Relaxed structures: Pm-3m CsCl(110) on Pn-3m Cu2O(110)

1 cell of CsCl(110) on 1 of Cu2O(110), with [001] along [001]; the film is strained by +3.6% and +3.6% in the plane and −2.5% along its normal. The learned potential PET-MAD placed the film on the substrate, for up to three pairs of terminations. DFT then relaxed up to 6 Å on each side of the interface, with the rest of the substrate held and the rest of the film rigid, and the same atoms of each slab alone.

The strained slab of Pm-3m CsCl(110) alone (7 Cl and 7 Cs atoms), relaxed in r2SCAN+rVV10:
14
Lattice="4.2398 0 0 0 5.996 0 0 0 30.24" pbc="T T F"
Cl 2.136 0.014 6.649
Cs 0.029 3.025 6.656
Cl 2.14 3.018 9.448
Cs 0.023 0.023 9.456
Cl 2.136 0.024 12.303
Cs 0.016 3.022 12.303
Cs 0.016 0.024 15.125
Cl 2.136 3.022 15.125
Cl 2.136 0.024 17.947
Cs 0.016 3.022 17.947
Cs 0.027 0.033 20.78
Cl 2.126 3.018 20.787
Cl 2.136 0.019 23.585
Cs 0.018 3.021 23.591
